Relaxed structures: P6/mmm BaAg5(11-21) on I41md NbAs(001)

2 cells of BaAg5(11-21) on 9 of NbAs(001), with [1-100] along [010]; the film is strained by +2.7% and −4.0% in the plane and +1.0% along its normal. The learned potential PET-MAD placed the film on the substrate, for up to three pairs of terminations. DFT then relaxed up to 6 Å on each side of the interface, with the rest of the substrate held and the rest of the film rigid, and the same atoms of each slab alone.

The interface (50 Ag, 36 As, 10 Ba and 36 Nb atoms), relaxed in r2SCAN+rVV10:
132
Lattice="10.3606 0 0 0 10.3606 0 0 0 35.84" pbc="T T F"
As 1.724 1.72 6.594
As 5.178 1.72 6.594
As 8.631 1.72 6.594
As 1.724 5.173 6.594
As 5.178 5.173 6.594
As 8.631 5.173 6.594
As 1.724 8.627 6.594
As 5.178 8.627 6.594
As 8.631 8.627 6.594
Nb 0 3.447 7.519
Nb 3.454 3.447 7.519
Nb 6.907 3.447 7.519
Nb 0 6.901 7.519
Nb 3.454 6.901 7.519
Nb 6.907 6.901 7.519
Nb 0 10.354 7.519
Nb 3.454 10.354 7.519
Nb 6.907 10.354 7.519
As 0.001 1.72 9.518
As 3.454 1.72 9.518
As 6.908 1.72 9.518
As 0.001 5.173 9.518
As 3.454 5.173 9.518
As 6.908 5.173 9.518
As 0.001 8.627 9.518
As 3.454 8.627 9.518
As 6.908 8.627 9.518
Nb 1.728 3.448 10.491
Nb 5.182 3.448 10.491
Nb 8.635 3.448 10.491
Nb 1.728 6.902 10.491
Nb 5.182 6.902 10.491
Nb 8.635 6.902 10.491
Nb 1.728 10.355 10.491
Nb 5.182 10.355 10.491
Nb 8.635 10.355 10.491
As 10.358 0.004 12.444
As 10.359 3.463 12.445
As 0.001 6.915 12.449
As 3.462 0.008 12.453
As 6.901 0.007 12.452
As 3.461 3.459 12.454
As 6.9 3.463 12.457
As 3.462 6.915 12.457
As 6.896 6.912 12.452
Nb 1.725 1.726 13.407
Nb 8.626 1.738 13.417
Nb 1.728 5.197 13.407
Nb 5.177 5.183 13.449
Nb 8.633 5.195 13.417
Nb 1.729 8.645 13.41
Nb 5.178 8.647 13.44
Nb 8.631 8.636 13.41
Nb 5.187 1.739 13.451
As 1.706 3.448 15.332
As 1.707 0.021 15.376
As 5.15 0.008 15.442
As 8.652 3.504 15.405
As 1.738 6.934 15.424
As 5.235 6.919 15.421
As 8.548 6.928 15.396
As 8.668 10.335 15.375
As 5.159 3.473 15.477
Nb 6.948 1.724 16.053
Nb 3.428 5.204 16.236
Nb 10.355 5.242 16.189
Nb 10.351 8.617 16.245
Nb 3.418 1.725 16.334
Nb 10.332 1.734 16.284
Nb 3.441 8.652 16.264
Nb 6.914 5.157 16.416
Nb 6.91 8.718 16.385
Ag 1.661 3.452 18.028
Ag 5.147 7.046 18.213
Ag 1.609 0.19 18.301
Ag 8.365 7.071 18.286
Ag 9.196 4.455 18.618
Ag 9.126 9.72 18.573
Ba 6.341 1.808 18.813
Ag 4.147 4.428 18.778
Ba 1.54 6.918 18.837
Ag 4.142 9.636 18.767
Ag 9.909 1.911 18.994
Ag 6.687 5.24 19.673
Ba 6.639 8.482 20.896
Ag 10.161 8.655 21.035
Ag 4.11 0.822 21.131
Ba 1.548 3.194 21.135
Ag 8.325 3.4 21.094
Ag 9.204 6.019 21.067
Ag 4.083 6.08 21.093
Ag 3.06 8.686 21.143
Ag 8.987 0.724 21.184
Ag 4.977 3.493 21.237
Ag 6.591 1.573 22.445
Ag 1.413 6.738 22.362
Ag 4.009 2.292 23.589
Ag 9.187 2.291 23.587
Ag 3.141 4.881 23.588
Ba 6.597 4.883 23.587
Ag 10.053 4.881 23.588
Ag 4.007 7.471 23.587
Ag 9.189 7.472 23.589
Ba 1.417 10.063 23.587
Ag 4.873 10.062 23.588
Ag 8.322 10.062 23.588
Ag 1.416 3.053 24.833
Ag 6.596 8.233 24.833
Ag 3.081 1.17 26.037
Ag 10.116 1.172 26.038
Ag 4.018 3.738 26.032
Ag 9.178 3.739 26.033
Ag 4.935 6.352 26.038
Ag 8.261 6.35 26.037
Ag 3.998 8.919 26.033
Ag 9.198 8.918 26.032
Ba 6.597 1.161 26.05
Ba 1.417 6.341 26.05
Ag 6.597 4.519 27.315
Ag 1.417 9.699 27.315
Ag 4.088 0.023 28.428
Ag 9.111 0.024 28.427
Ag 3.93 5.205 28.427
Ag 9.268 5.204 28.428
Ag 4.922 2.651 28.524
Ag 8.278 2.65 28.521
Ag 3.098 7.83 28.521
Ag 10.102 7.831 28.524
Ba 1.415 2.498 28.783
Ba 6.595 7.678 28.783
Ag 6.6 0.649 29.37
Ag 1.42 5.829 29.37

The strained slab of P6/mmm BaAg5(11-21) alone (50 Ag and 10 Ba atoms), relaxed in r2SCAN+rVV10:
60
Lattice="10.3606 0 0 0 10.3606 0 0 0 24" pbc="T T F"
Ba 6.447 2.087 6.531
Ba 1.265 7.265 6.532
Ag 2.843 2.183 6.667
Ag 10.049 2.182 6.667
Ag 4.866 7.364 6.669
Ag 8.023 7.362 6.667
Ag 3.887 4.714 6.83
Ag 9.003 4.713 6.831
Ag 3.824 9.896 6.831
Ag 9.069 9.893 6.831
Ag 1.266 0.283 7.951
Ag 6.446 5.463 7.951
Ba 1.266 3.628 9.145
Ba 6.447 8.81 9.144
Ag 3.839 1.019 9.197
Ag 9.052 1.019 9.195
Ag 4.805 3.586 9.205
Ag 8.087 3.586 9.206
Ag 3.872 6.199 9.196
Ag 9.02 6.199 9.196
Ag 2.908 8.766 9.205
Ag 9.985 8.767 9.206
Ag 6.446 1.703 10.415
Ag 1.266 6.883 10.414
Ag 3.858 2.481 11.658
Ag 9.036 2.48 11.656
Ag 2.991 5.071 11.657
Ba 6.447 5.072 11.656
Ag 9.902 5.071 11.657
Ag 3.856 7.66 11.656
Ag 9.039 7.661 11.658
Ba 1.266 10.252 11.656
Ag 4.722 10.251 11.657
Ag 8.171 10.251 11.657
Ag 1.265 3.242 12.902
Ag 6.445 8.422 12.902
Ag 2.931 1.359 14.106
Ba 6.446 1.35 14.119
Ag 9.965 1.361 14.107
Ag 3.867 3.927 14.101
Ag 9.027 3.928 14.102
Ba 1.266 6.531 14.119
Ag 4.785 6.542 14.107
Ag 8.111 6.54 14.106
Ag 3.847 9.108 14.102
Ag 9.047 9.107 14.101
Ag 6.447 4.708 15.384
Ag 1.266 9.888 15.384
Ag 3.938 0.213 16.497
Ag 8.96 0.214 16.496
Ag 3.78 5.394 16.496
Ag 9.118 5.393 16.497
Ag 4.771 2.84 16.592
Ag 8.128 2.84 16.59
Ag 2.947 8.02 16.59
Ag 9.952 8.02 16.592
Ba 1.265 2.687 16.852
Ba 6.445 7.867 16.852
Ag 6.45 0.838 17.439
Ag 1.27 6.019 17.439

The interface (50 Ag, 36 As, 10 Ba and 36 Nb atoms), relaxed in r2SCAN+rVV10:
132
Lattice="10.3606 0 0 0 10.3606 0 0 0 35.84" pbc="T T F"
As 1.724 1.72 6.819
As 5.178 1.72 6.819
As 8.631 1.72 6.819
As 1.724 5.173 6.819
As 5.178 5.173 6.819
As 8.631 5.173 6.819
As 1.724 8.627 6.819
As 5.178 8.627 6.819
As 8.631 8.627 6.819
Nb 0 3.447 7.743
Nb 3.454 3.447 7.743
Nb 6.907 3.447 7.743
Nb 0 6.901 7.743
Nb 3.454 6.901 7.743
Nb 6.907 6.901 7.743
Nb 0 10.354 7.743
Nb 3.454 10.354 7.743
Nb 6.907 10.354 7.743
As 0.001 1.72 9.742
As 3.454 1.72 9.742
As 6.908 1.72 9.742
As 0.001 5.173 9.742
As 3.454 5.173 9.742
As 6.908 5.173 9.742
As 0.001 8.627 9.742
As 3.454 8.627 9.742
As 6.908 8.627 9.742
Nb 1.728 3.448 10.715
Nb 5.182 3.448 10.715
Nb 8.635 3.448 10.715
Nb 1.728 6.902 10.715
Nb 5.182 6.902 10.715
Nb 8.635 6.902 10.715
Nb 1.728 10.355 10.715
Nb 5.182 10.355 10.715
Nb 8.635 10.355 10.715
As 3.465 3.433 12.672
As 6.911 3.428 12.677
As 10.35 3.439 12.666
As 3.47 6.887 12.671
As 6.908 6.895 12.687
As 10.349 6.891 12.675
As 3.465 10.34 12.675
As 6.907 10.337 12.687
As 10.355 10.331 12.67
Nb 1.725 1.709 13.615
Nb 1.724 5.17 13.618
Nb 1.73 8.596 13.62
Nb 5.182 1.7 13.671
Nb 8.64 1.698 13.65
Nb 5.19 5.144 13.651
Nb 8.633 5.168 13.653
Nb 5.181 8.631 13.668
Nb 8.635 8.606 13.668
As 1.703 3.453 15.548
As 1.713 10.325 15.544
As 8.638 3.426 15.598
As 1.745 6.861 15.611
As 5.142 6.88 15.595
As 8.644 10.315 15.639
As 5.22 3.419 15.658
As 8.659 6.895 15.715
As 5.189 10.352 15.729
Nb 3.406 1.752 16.402
Nb -0.001 1.724 16.469
Nb 0.008 5.114 16.51
Nb 3.443 5.106 16.512
Nb 6.927 5.143 16.481
Nb 0.065 8.604 16.528
Nb 3.403 8.618 16.524
Nb 6.896 8.584 16.517
Nb 6.98 1.724 16.598
Ag 1.675 0.465 18.28
Ag 5.337 6.703 18.321
Ag 1.441 3.375 18.548
Ag 8.907 10.292 18.466
Ag 8.989 3.043 18.619
Ag 1.758 6.273 18.609
Ag 6.479 3.983 19.086
Ba 4.507 1.379 19.198
Ba 8.655 6.548 19.238
Ag 6.454 9.152 19.231
Ag 3.809 4.572 19.272
Ag 3.559 8.519 19.263
Ag 0.765 8.653 19.321
Ag 7.431 1.341 20.375
Ag 0.455 4.945 21.135
Ba 0.294 1.305 21.235
Ag 8.192 3.86 21.518
Ag 2.813 3.676 21.644
Ba 5.121 6.494 21.593
Ag 8.033 9.088 21.613
Ag 5.542 3.126 21.685
Ag 2.682 9.168 21.68
Ag 5.394 9.853 21.683
Ag 0.217 7.952 21.785
Ag 3.599 1.239 22.91
Ag 8.705 6.303 22.864
Ba 6.85 1.192 24.087
Ag 1.669 2.916 24.087
Ag 4.258 3.781 24.087
Ag 9.44 3.783 24.089
Ag 6.849 4.647 24.088
Ba 1.67 6.372 24.087
Ag 6.849 8.096 24.087
Ag 4.259 8.963 24.089
Ag 9.439 8.961 24.087
Ag 1.669 9.828 24.088
Ag 10.214 1.189 25.347
Ag 5.034 6.37 25.347
Ba 3.129 1.191 26.546
Ag 8.316 2.85 26.522
Ag 0.527 3.782 26.547
Ag 3.137 4.716 26.524
Ba 8.309 6.371 26.546
Ag 3.135 8.031 26.522
Ag 5.707 8.963 26.547
Ag 8.318 9.896 26.524
Ag 5.708 3.783 26.55
Ag 0.527 8.963 26.55
Ag 6.459 1.192 27.78
Ag 1.278 6.372 27.78
Ag 2.012 3.791 28.924
Ag 7.191 3.774 28.925
Ag 2.01 8.954 28.925
Ag 7.192 8.971 28.924
Ag 4.544 2.773 29.028
Ag 9.722 4.791 29.026
Ag 9.724 7.954 29.028
Ag 4.542 9.971 29.026
Ba 9.829 1.189 29.188
Ba 4.649 6.369 29.188

The strained slab of P6/mmm BaAg5(11-21) alone (50 Ag and 10 Ba atoms), relaxed in r2SCAN+rVV10:
60
Lattice="10.3606 0 0 0 10.3606 0 0 0 24" pbc="T T F"
Ag 0.732 1.187 6.543
Ag 5.908 6.364 6.546
Ba 4.075 1.184 7.095
Ba 9.251 6.366 7.097
Ag 9.071 2.855 7.391
Ag 3.892 4.69 7.397
Ag 3.892 8.04 7.395
Ag 9.072 9.877 7.392
Ag 1.333 3.699 7.508
Ag 6.516 3.853 7.507
Ag 6.516 8.877 7.507
Ag 1.335 9.036 7.508
Ag 7.211 1.185 8.621
Ag 2.031 6.367 8.62
Ba 0.219 1.187 9.817
Ba 5.399 6.367 9.819
Ag 5.335 2.843 9.862
Ag 7.954 3.748 9.899
Ag 2.772 3.803 9.9
Ag 0.155 4.711 9.864
Ag 0.156 8.022 9.864
Ag 2.773 8.928 9.9
Ag 7.954 8.983 9.898
Ag 5.336 9.889 9.863
Ag 3.479 1.186 11.086
Ag 8.658 6.367 11.085
Ba 6.831 1.187 12.339
Ag 1.65 2.911 12.34
Ag 4.239 3.776 12.339
Ag 9.421 3.778 12.341
Ag 6.83 4.642 12.34
Ba 1.651 6.367 12.339
Ag 6.83 8.091 12.34
Ag 4.24 8.959 12.341
Ag 9.42 8.957 12.339
Ag 1.65 9.823 12.34
Ag 10.195 1.185 13.6
Ag 5.015 6.365 13.6
Ba 3.11 1.186 14.799
Ag 8.297 2.846 14.775
Ag 0.508 3.777 14.799
Ag 5.689 3.778 14.803
Ag 3.118 4.711 14.776
Ba 8.29 6.367 14.799
Ag 3.116 8.026 14.775
Ag 0.508 8.958 14.803
Ag 5.688 8.958 14.799
Ag 8.299 9.891 14.776
Ag 6.44 1.187 16.032
Ag 1.259 6.367 16.032
Ag 1.993 3.786 17.176
Ag 7.171 3.769 17.177
Ag 1.991 8.95 17.177
Ag 7.173 8.966 17.176
Ag 4.525 2.768 17.281
Ag 9.703 4.786 17.279
Ag 9.705 7.949 17.281
Ag 4.523 9.966 17.279
Ba 9.81 1.184 17.44
Ba 4.63 6.364 17.44
